Relaxed surfaces of Cu2AlBTe4 (I-4)

Miller indices refer to the conventional cell with roughly a = 5.8 Å, c = 11.5 Å. A slab's termination, or an adsorbate's site, needn't be the most stable one. Unless it was free, the lattice is the bulk crystal's, which may come from another functional.

A (101) slab (3 Al, 3 B, 6 Cu and 12 Te atoms), relaxed in r2SCAN with the first 10 atoms held:
24
Lattice="5.8484 0 0 -2.9242 6.4277 0 0 0 29.2073" pbc="T T F"
Te -1.619 5.845 11.661
Cu 2.924 3.767 12.338
Te 4.472 1.8 12.799
Cu 0 6.316 13.64
Te 1.619 4.436 14.418
Al 0 2.437 14.942
Te 1.376 0.327 15.682
B 2.924 4.985 16.244
Te 4.229 3.184 16.869
Cu 2.924 1.106 17.546
Te -0.982 4.256 7.253
Cu 3.073 5.533 8.189
Cu 3.264 2.984 8.799
Te 4.485 0.682 9.259
Al -0.157 5.069 9.588
Te 1.328 3.032 10.473
B 0 1.202 11.058
Te 1.584 5.582 18.023
Cu -0.012 3.722 18.837
Te 1.531 1.773 19.574
Al 2.98 6.059 20.214
B 3.298 2.097 20.817
Te -1.448 3.989 21.032
Te 4.122 0.417 21.95

A (110) slab (6 Al, 6 B, 12 Cu and 24 Te atoms), relaxed in r2SCAN with the first 24 atoms held:
48
Lattice="8.2709 0 0 0 11.448 0 0 0 26.6663" pbc="T T F"
Te 6.253 4.182 11.094
Te 2.118 9.906 11.094
Al 0 0 11.265
Cu 4.135 0 11.265
Cu 0 5.724 11.265
Al 4.135 5.724 11.265
Te 2.018 4.182 11.437
Te 6.153 9.906 11.437
Te 3.964 1.542 13.283
B 2.068 2.862 13.333
Cu 6.203 2.862 13.333
Te 8.099 7.266 13.283
Cu 2.068 8.586 13.333
B 6.203 8.586 13.333
Te 0.172 1.542 13.383
Te 4.307 7.266 13.383
Te 2.118 4.182 15.229
Te 6.253 9.906 15.229
Cu 0 0 15.401
Al 4.135 0 15.401
Al 0 5.724 15.401
Cu 4.135 5.724 15.401
Te 6.153 4.182 15.573
Te 2.018 9.906 15.573
Te 2.619 9.905 7.193
Te 6.39 4.171 7.356
Cu 2.097 0.693 8.027
Te 0.326 8.064 8.26
Al 7.337 5.869 8.967
Te 4.452 1.362 9.055
Te 8.089 1.417 9.092
Te 3.974 7.131 9.052
B 2.314 8.772 9.132
B 6.178 2.859 9.169
Cu 6.357 8.057 9.637
Cu 2.197 2.392 9.683
Cu 1.914 2.332 17.03
Cu 6.074 8.116 16.983
B 5.957 3.048 17.535
B 2.093 8.583 17.497
Te 4.297 1.407 17.615
Te 0.182 7.141 17.574
Te 3.819 7.086 17.611
Al 0.934 0.145 17.7
Te 7.945 2.34 18.407
Cu 6.174 6.417 18.639
Te 1.88 9.895 19.31
Te 5.651 4.181 19.473

A (102) slab (6 Al, 6 B, 12 Cu and 24 Te atoms), relaxed in r2SCAN with the first 16 atoms held:
48
Lattice="5.8484 0 0 0 16.3668 0 0 0 24.8158" pbc="T T F"
Te 1.548 5.996 11.221
Cu 0 3.916 11.41
Cu 0 8.008 11.41
Te 1.305 10.193 11.429
B 0 12.099 11.41
Te 1.376 13.955 11.44
Al 0 16.191 11.41
Te 1.619 1.886 11.55
Te 4.472 12.09 13.266
B 2.924 1.826 13.455
Te 4.3 3.682 13.486
Al 2.924 5.918 13.455
Cu 2.924 10.009 13.455
Cu 2.924 14.101 13.455
Te 4.229 16.286 13.475
Te 4.543 7.98 13.595
Te 1.62 10.114 6.932
Te 1.262 1.675 7.057
Te 1.479 14.477 7.183
Te 1.78 5.939 7.498
Cu 0.6 12.229 7.833
Cu 0.437 8.092 7.877
B 0.388 16.189 7.884
Al 0.711 3.784 8.483
Cu 2.712 2.037 9.182
Al 2.771 10.135 9.213
Te 4.429 16.308 9.196
B 2.987 6.096 9.403
Te 4.289 7.94 9.412
Cu 2.901 14.121 9.354
Te 4.184 4.09 9.451
Te 4.547 12.146 9.494
Te 1.591 1.926 15.318
Te 1.259 5.932 15.528
B 5.843 7.888 15.539
Te 1.389 9.75 15.502
Al 5.834 11.929 15.519
Cu 5.818 16.303 15.544
Te 1.53 14.145 15.591
Cu 5.439 3.843 15.764
Al 3.731 1.871 16.809
B 3.272 14.091 16.887
Cu 3.376 5.811 16.979
Cu 3.387 9.962 16.965
Te 4.73 7.911 17.475
Te 4.234 12.237 17.62
Te 4.373 15.834 17.682
Te 4.53 3.824 18.146

A (211) slab (5 Al, 5 B, 10 Cu and 20 Te atoms), relaxed in r2SCAN with the first 14 atoms held:
40
Lattice="7.0616 0 0 -0.2038 10.8734 0 0 0 26.5219" pbc="T T F"
Cu 0 0 11.105
Te 0.867 6.261 11.498
B 5.749 6.987 11.743
Te 0.068 2.283 12.23
Al 4.64 3.1 12.38
Te 5.708 9.142 12.575
Cu 3.327 10.087 13.017
Te 4.65 5.588 13.218
Cu 2.218 6.2 13.655
Te 3.289 1.588 14.048
B 1.109 2.314 14.292
Te 2.286 8.483 14.779
Al 6.858 9.301 14.93
Te 1.069 4.469 15.125
Te 2.385 0.697 7.327
Te 1.191 7.94 7.36
Te 0.215 4.405 7.782
Al 0.379 1.951 8.396
Cu 6.178 8.561 8.521
Te 5.666 0.094 8.894
Cu 5.2 4.472 9.104
B 3.51 0.759 9.275
Te 4.675 6.917 9.715
Al 2.124 7.834 9.74
Te 3.452 2.956 10.036
Cu 0.859 3.855 10.252
Te 2.242 10.251 10.778
Cu 5.776 5.473 15.604
Te 6.992 0.938 15.699
Cu 4.471 1.32 16.295
Te 5.463 7.893 16.646
B 3.215 8.563 16.873
Te 4.627 3.704 17.219
Cu 1.538 0.991 17.624
Al 2.134 4.701 17.585
Cu -0.051 6.206 17.78
Te 3.395 10.537 17.994
B 6.494 4.354 18.187
Te 2.257 7.168 18.43
Te 0.889 2.98 19.124
